Relaxed structures: Pm-3m Sc3InN(100) on Fm-3m TaN(100)

1 cell of Sc3InN(100) on 2 of TaN(100), with [001] along [001]; the film is strained by −1.5% and −1.5% in the plane and +1.2% along its normal. The learned potential PET-MAD placed the film on the substrate, for up to three pairs of terminations. DFT then relaxed up to 6 Å on each side of the interface, with the rest of the substrate held and the rest of the film rigid, and the same atoms of each slab alone.

The interface (3 In, 15 N, 9 Sc and 12 Ta atoms), relaxed in r2SCAN+rVV10:
39
Lattice="3.1032 3.1032 0 -3.1032 3.1032 0 0 0 38.4" pbc="T T F"
N -0.277 3.003 6.881
N 2.826 3.003 6.881
Ta 1.272 1.448 7.242
Ta 1.272 4.551 7.242
Ta -0.238 3.025 9.167
Ta 2.865 3.025 9.167
N 1.314 1.476 9.418
N 1.314 4.58 9.418
N -0.301 3.01 11.422
N 2.802 3.01 11.422
Ta 1.259 1.462 11.633
Ta 1.259 4.565 11.633
Ta 2.833 2.971 13.627
Ta -0.113 3.131 13.606
N 1.285 1.428 13.866
N 1.429 4.671 13.878
N -0.149 3.111 15.826
N 2.821 2.975 15.881
Ta 1.256 1.417 16.086
Ta 1.406 4.666 16.093
Ta -0.298 2.955 18.051
N 1.404 1.554 18.233
Ta 2.938 3.093 18.212
N 1.246 4.504 18.234
Sc 1.327 1.48 20.365
N 2.879 3.033 20.437
Sc 1.315 4.571 20.36
Sc 2.876 3.029 22.648
In -0.226 3.031 22.688
Sc 1.325 1.48 24.896
N 2.877 3.031 24.896
Sc 1.327 4.584 24.896
In -0.224 3.031 27.103
Sc 2.879 3.033 27.137
Sc 1.326 1.478 29.384
N 2.879 3.029 29.364
Sc 1.33 4.582 29.385
In -0.226 3.033 31.498
Sc 2.877 3.033 31.578

The strained slab of Pm-3m Sc3InN(100) alone (3 In, 3 N and 9 Sc atoms), relaxed in r2SCAN+rVV10:
15
Lattice="3.1032 3.1032 0 -3.1032 3.1032 0 0 0 25.6" pbc="T T F"
Sc 1.325 1.481 7.175
Sc 1.322 4.583 7.174
N 2.875 3.032 7.305
In -0.223 3.037 9.474
Sc 2.88 3.038 9.5
Sc 1.326 1.486 11.744
N 2.878 3.037 11.744
Sc 1.328 4.589 11.744
In -0.223 3.037 13.951
Sc 2.88 3.038 13.985
Sc 1.327 1.484 16.231
N 2.88 3.034 16.212
Sc 1.331 4.588 16.233
In -0.225 3.038 18.346
Sc 2.878 3.038 18.426
